Relaxed structures: Fd-3m TiW(100) [bcc (100)] on Pnma TiSi(210)

5 cells of TiW(100) on 2 of TiSi(210), with [031] along [1-20]; the film is strained by −0.5% and −2.9% in the plane and +2.2% along its normal. The learned potential PET-MAD placed the film on the substrate, for up to three pairs of terminations. DFT then relaxed up to 6 Å on each side of the interface, with the rest of the substrate held and the rest of the film rigid, and the same atoms of each slab alone.

The interface (40 Si, 80 Ti and 40 W atoms), relaxed in r2SCAN+rVV10:
160
Lattice="0 9.7399 0 -9.9762 0 0 0 0 38.4" pbc="T T F"
Si -9.239 1.668 7.299
Si -4.251 1.668 7.299
Si -8.221 6.538 7.298
Si -3.233 6.538 7.298
Ti -8.096 4.033 7.738
Ti -3.108 4.033 7.738
Ti -9.363 8.901 7.736
Ti -4.375 8.901 7.736
Si -5.653 3.433 8.011
Si -0.665 3.433 8.011
Si -6.817 8.303 8.01
Si -1.829 8.303 8.01
Ti -6.835 1.139 8.155
Ti -1.847 1.139 8.155
Ti -5.636 6.01 8.157
Ti -0.648 6.01 8.157
Si -9.316 4.338 9.881
Si -4.328 4.338 9.881
Si -8.144 9.208 9.88
Si -3.156 9.208 9.88
Ti -9.322 1.777 9.967
Ti -4.334 1.777 9.967
Ti -8.137 6.647 9.967
Ti -3.149 6.647 9.967
Ti -6.868 3.752 10.478
Ti -1.88 3.752 10.478
Ti -5.604 8.623 10.478
Ti -0.616 8.623 10.478
Si -6.733 1.203 10.658
Si -1.745 1.203 10.658
Si -5.738 6.073 10.658
Si -0.75 6.073 10.658
Si -8.204 2.121 12.273
Si -3.216 2.121 12.273
Si -9.254 6.991 12.273
Si -4.266 6.991 12.273
Ti -9.337 4.425 12.419
Ti -4.349 4.425 12.419
Ti -8.121 9.295 12.419
Ti -3.133 9.295 12.419
Ti -5.627 1.549 12.911
Ti -0.639 1.549 12.911
Ti -6.843 6.419 12.911
Ti -1.855 6.419 12.911
Si -6.799 3.861 12.975
Si -1.765 3.856 13.076
Si -5.696 8.724 13.053
Si -0.716 8.721 13.072
Si -8.214 4.806 14.672
Si -3.195 4.784 14.744
Si -9.24 9.683 14.706
Si -4.251 9.69 14.693
Ti -8.081 2.239 14.823
Ti -3.103 2.248 14.839
Ti -9.326 7.134 14.888
Ti -4.322 7.122 14.855
Ti -5.612 4.264 15.07
Ti -6.809 9.136 15.316
Ti -0.652 4.234 15.422
Si -6.768 6.545 15.433
Ti -1.852 9.096 15.374
Si -5.572 1.737 15.489
Si -0.709 1.654 15.51
Si -1.792 6.533 15.499
Si -9.302 2.647 17.119
Ti -4.276 0.126 17.216
Ti -8.108 4.877 17.221
Si -8.081 7.482 17.217
Ti -9.24 0.063 17.279
Si -3.218 7.421 17.327
Si -5.589 4.229 17.419
Ti -3.075 4.84 17.352
Ti -6.907 2.073 17.56
Ti -0.486 6.958 17.639
Ti -5.636 6.737 17.671
Ti -1.777 1.987 17.852
Si -6.562 9.224 17.899
Si -1.792 9.166 17.965
Si -0.633 4.456 18.406
Si -4.343 2.459 18.518
Ti -9.384 2.393 19.64
Ti -1.972 6.62 19.676
Ti -5.598 4.543 19.792
W -8.611 5.494 19.844
W -4.872 7.953 19.768
Ti -7.878 8.294 19.769
Ti -3.363 0.501 19.876
W -6.262 1.114 19.862
W -2.558 3.61 19.942
W -0.506 9.438 20.025
Ti -7.528 3.464 21.331
Ti -3.616 5.592 21.349
W -4.538 2.548 21.408
W -0.554 4.527 21.36
W -6.585 6.49 21.391
Ti -9.648 7.356 21.439
W -8.499 0.586 21.502
Ti -1.493 1.655 21.453
W -2.578 8.424 21.581
Ti -5.581 9.355 21.637
W -9.51 2.571 23.016
Ti -2.547 3.587 22.988
W -5.567 4.52 22.963
Ti -8.56 5.448 22.969
W -1.606 6.461 23.032
W -3.518 0.648 23.087
Ti -6.533 1.642 23.075
Ti -4.58 7.388 23.105
W -7.596 8.365 23.081
Ti -0.543 9.398 23.078
Ti -4.555 2.593 24.647
Ti -0.56 4.515 24.638
Ti -8.538 0.619 24.679
W -1.55 1.612 24.688
W -7.558 3.547 24.661
W -3.57 5.477 24.683
Ti -6.572 6.432 24.655
W -9.556 7.419 24.687
Ti -2.562 8.416 24.689
W -5.558 9.387 24.71
Ti -3.563 0.615 26.277
W -6.555 1.59 26.276
Ti -9.548 2.563 26.277
W -2.564 3.538 26.276
Ti -5.558 4.511 26.277
W -8.55 5.486 26.276
Ti -1.567 6.459 26.277
W -4.559 7.434 26.276
Ti -7.553 8.407 26.277
W -0.569 9.382 26.276
W -8.55 0.614 27.877
Ti -1.566 1.59 27.913
W -4.559 2.562 27.877
Ti -7.552 3.538 27.913
W -0.569 4.51 27.877
Ti -3.562 5.486 27.913
W -6.555 6.458 27.877
Ti -9.547 7.434 27.913
W -2.564 8.406 27.877
Ti -5.557 9.382 27.913
W -3.561 0.614 29.506
Ti -6.554 1.586 29.519
W -9.546 2.562 29.506
Ti -2.563 3.534 29.519
W -5.556 4.51 29.506
Ti -8.549 5.482 29.519
W -1.565 6.458 29.506
Ti -4.559 7.43 29.519
W -7.551 8.406 29.506
Ti -0.568 9.378 29.519
W -1.558 1.59 30.895
W -7.544 3.538 30.895
W -3.554 5.486 30.895
W -9.539 7.434 30.895
W -5.549 9.382 30.895
Ti -8.554 0.614 31.155
Ti -4.563 2.562 31.155
Ti -0.573 4.51 31.155
Ti -6.559 6.458 31.155
Ti -2.568 8.406 31.155

The strained slab of Fd-3m TiW(100) [bcc (100)] alone (40 Ti and 40 W atoms), relaxed in r2SCAN+rVV10:
80
Lattice="0 9.7399 0 -9.9762 0 0 0 0 25.6" pbc="T T F"
Ti -3.562 0.633 7.172
Ti -9.547 2.581 7.172
Ti -5.557 4.529 7.172
Ti -1.566 6.477 7.172
Ti -7.552 8.425 7.172
W -6.551 1.608 7.409
W -2.56 3.556 7.409
W -8.546 5.504 7.409
W -4.556 7.452 7.409
W -0.565 9.4 7.409
Ti -1.564 1.608 8.745
Ti -7.55 3.556 8.745
Ti -3.559 5.504 8.745
Ti -9.545 7.452 8.745
Ti -5.555 9.4 8.745
W -8.547 0.634 8.778
W -4.557 2.582 8.778
W -0.566 4.53 8.778
W -6.552 6.478 8.778
W -2.561 8.426 8.778
W -3.559 0.634 10.371
Ti -6.552 1.608 10.356
W -9.545 2.582 10.371
Ti -2.561 3.556 10.356
W -5.554 4.53 10.371
Ti -8.547 5.504 10.356
W -1.564 6.478 10.371
Ti -4.556 7.452 10.356
W -7.549 8.426 10.371
Ti -0.566 9.4 10.356
Ti -8.547 0.635 12.005
W -1.564 1.609 12.017
Ti -4.556 2.583 12.005
W -7.55 3.557 12.017
Ti -0.566 4.531 12.005
W -3.559 5.505 12.017
Ti -6.551 6.479 12.005
W -9.545 7.453 12.017
Ti -2.561 8.427 12.005
W -5.554 9.401 12.017
Ti -3.559 0.634 13.603
W -6.551 1.609 13.601
Ti -9.545 2.582 13.603
W -2.561 3.557 13.601
Ti -5.555 4.53 13.603
W -8.547 5.505 13.601
Ti -1.564 6.478 13.603
W -4.556 7.453 13.601
Ti -7.55 8.426 13.603
W -0.566 9.401 13.601
W -8.546 0.633 15.203
Ti -1.563 1.609 15.239
W -4.556 2.582 15.203
Ti -7.549 3.557 15.239
W -0.566 4.529 15.203
Ti -3.558 5.505 15.239
W -6.551 6.477 15.203
Ti -9.544 7.453 15.239
W -2.561 8.425 15.203
Ti -5.553 9.401 15.239
W -3.557 0.633 16.832
Ti -6.551 1.605 16.844
W -9.543 2.581 16.832
Ti -2.56 3.553 16.844
W -5.553 4.529 16.832
Ti -8.546 5.501 16.844
W -1.562 6.477 16.832
Ti -4.555 7.449 16.844
W -7.548 8.425 16.832
Ti -0.565 9.397 16.844
W -1.555 1.609 18.221
W -7.541 3.557 18.221
W -3.55 5.505 18.221
W -9.536 7.453 18.221
W -5.545 9.401 18.221
Ti -8.55 0.633 18.481
Ti -4.56 2.581 18.481
Ti -0.57 4.529 18.481
Ti -6.555 6.477 18.481
Ti -2.565 8.425 18.481
